Relaxed surfaces of Mg3CdTe4 (P-4m2)

Miller indices refer to the conventional cell with roughly a = 4.6 Å, c = 13.0 Å. A slab's termination, or an adsorbate's site, needn't be the most stable one. Unless it was free, the lattice is the bulk crystal's, which may come from another functional.

A (113) slab (8 Cd, 24 Mg and 32 Te atoms), relaxed in r2SCAN+rVV10:
64
Lattice="6.4644 0 0 0 32.2672 0 0 0 24.7132" pbc="T T F"
Te 1.714 19.132 7.183
Te 4.76 2.663 7.432
Te 1.633 14.508 7.874
Te 4.59 30.367 7.968
Mg 2.844 17.003 8.203
Mg 5.906 0.342 8.449
Te 1.653 9.963 8.522
Te 4.67 26.005 8.623
Cd 0.452 3.476 8.792
Mg 2.924 12.393 8.851
Mg 5.986 28.289 9.105
Te 4.663 21.591 9.201
Cd 0.159 19.604 9.33
Te 1.982 5.523 9.704
Mg 3.117 8.066 9.675
Mg 6.014 23.865 9.67
Te 5.027 17.146 9.949
Cd 3.618 3.13 9.984
Te 1.611 0.997 10.095
Mg 0.107 14.882 10.118
Mg 3.273 30.807 10.359
Te 5.063 12.515 10.591
Mg 0.237 10.288 10.874
Mg 3.235 26.358 10.949
Te 1.585 28.678 10.854
Te 5.117 8.045 11.531
Mg 3.261 21.818 11.516
Te 1.615 24.14 11.487
Mg 0.244 5.727 11.9
Te 1.508 19.672 12.042
Cd 3.355 17.599 12.092
Te 5.071 3.529 12.292
Te 1.839 15.139 12.422
Cd 0.123 1.07 12.621
Te 4.74 31.264 12.671
Mg 3.476 12.942 12.814
Te 1.885 10.623 13.182
Te 4.847 26.796 13.227
Mg 0.028 29.118 13.197
Mg 3.469 8.381 13.839
Mg 0.003 24.577 13.764
Te 4.817 22.258 13.859
Te 1.831 6.154 14.122
Mg 0.041 20.129 14.354
Mg 3.339 3.787 14.595
Te 4.843 17.672 14.619
Cd 0.386 15.538 14.73
Te 1.794 1.522 14.764
Mg 6.349 10.603 15.038
Te 5.214 13.146 15.01
Mg 2.782 27.071 15.043
Cd 3.392 31.331 15.383
Te 1.431 29.345 15.512
Mg 2.754 22.647 15.608
Mg 6.157 6.276 15.862
Cd 3.684 15.193 15.921
Te 1.438 24.931 16.091
Te 4.885 8.706 16.191
Mg 2.673 18.327 16.264
Mg 6.076 1.665 16.51
Te 1.358 20.568 16.745
Te 4.865 4.161 16.839
Te 1.528 16.005 17.281
Te 4.946 31.803 17.53

A (100) slab (5 Cd, 15 Mg and 20 Te atoms), relaxed in r2SCAN+rVV10 with the first 16 atoms held:
40
Lattice="4.571 0 0 0 12.8945 0 0 0 34.9497" pbc="T T F"
Mg 0 0 14.047
Te 2.286 1.602 14.047
Cd 0 6.447 14.047
Te 2.286 8.104 14.047
Mg 2.286 3.203 16.332
Te 0 4.791 16.332
Mg 2.286 9.692 16.332
Te 0 11.292 16.332
Mg 0 0 18.618
Te 2.286 1.602 18.618
Cd 0 6.447 18.618
Te 2.286 8.104 18.618
Mg 2.286 3.203 20.903
Te 0 4.791 20.903
Mg 2.286 9.692 20.903
Te 0 11.292 20.903
Te 0 4.973 6.941
Te 0 11.466 7.016
Mg 2.286 3.701 7.706
Mg 2.286 10.161 7.698
Cd 0 6.417 9.342
Mg 0 0.011 9.375
Te 2.286 1.628 9.509
Te 2.286 8.097 9.508
Te 0 4.829 11.723
Te 0 11.329 11.725
Mg 2.286 3.23 11.798
Mg 2.286 9.711 11.782
Mg 0 0.027 23.155
Te 2.286 1.641 23.224
Cd 0 6.469 23.16
Te 2.286 8.139 23.225
Te 0 4.79 25.444
Te 0 11.298 25.429
Mg 2.286 3.193 25.593
Mg 2.286 9.692 25.578
Mg 0 0.47 27.236
Cd 0 6.951 27.175
Te 2.286 1.754 27.948
Te 2.286 8.283 27.959

A (114) slab (8 Cd, 24 Mg and 32 Te atoms), relaxed in r2SCAN+rVV10 with the first 18 atoms held:
64
Lattice="6.4644 0 0 0 18.2599 0 0 0 30.4205" pbc="T T F"
Te 4.848 2.29 11.818
Te 1.616 13.633 14.037
Te 1.616 0.001 14.101
Mg 3.232 2.267 14.084
Te 1.616 4.541 14.076
Mg 3.232 6.817 14.069
Te 1.616 9.093 14.062
Mg 3.232 11.367 14.054
Cd 3.232 15.947 14.069
Te 4.848 6.804 16.345
Mg 0 9.079 16.337
Te 4.848 11.344 16.32
Te 4.848 2.253 16.358
Mg 0 4.528 16.351
Cd 0 13.658 16.351
Te 4.848 15.972 16.383
Mg 0 18.238 16.366
Te 1.616 9.056 18.602
Te 4.684 2.254 6.968
Te 4.665 6.855 7.031
Te 4.68 11.399 7.043
Te 4.693 15.965 7.034
Mg 5.986 13.679 7.741
Mg 5.994 18.249 7.739
Cd 5.967 4.549 7.801
Mg 5.988 9.123 7.754
Cd 3.307 2.27 9.408
Mg 3.241 6.845 9.402
Mg 3.23 11.394 9.397
Mg 3.229 15.95 9.377
Te 1.605 9.115 9.542
Te 1.606 13.673 9.532
Te 1.629 18.235 9.503
Te 1.633 4.566 9.581
Te 4.81 11.38 11.743
Te 4.807 15.922 11.715
Mg 6.454 4.57 11.829
Te 4.811 6.831 11.754
Mg 6.44 9.105 11.816
Mg 6.436 13.655 11.802
Cd 6.453 18.221 11.81
Mg 3.208 2.241 18.604
Mg 3.222 6.776 18.591
Cd 3.221 11.385 18.611
Mg 3.204 15.95 18.618
Te 1.579 4.514 18.667
Te 1.575 13.683 18.705
Te 1.578 18.226 18.677
Te 4.865 6.779 20.839
Te 4.838 2.23 20.878
Te 4.861 11.371 20.917
Te 4.838 15.933 20.888
Mg 0.008 4.5 21.018
Cd 0.074 9.075 21.012
Mg 6.461 13.656 21.043
Mg 6.462 18.212 21.024
Cd 2.735 6.797 22.619
Mg 2.756 2.223 22.666
Mg 2.762 11.356 22.682
Mg 2.754 15.926 22.68
Te 1.433 4.49 23.39
Te 1.46 13.641 23.387
Te 1.448 18.206 23.377
Te 1.451 9.092 23.452
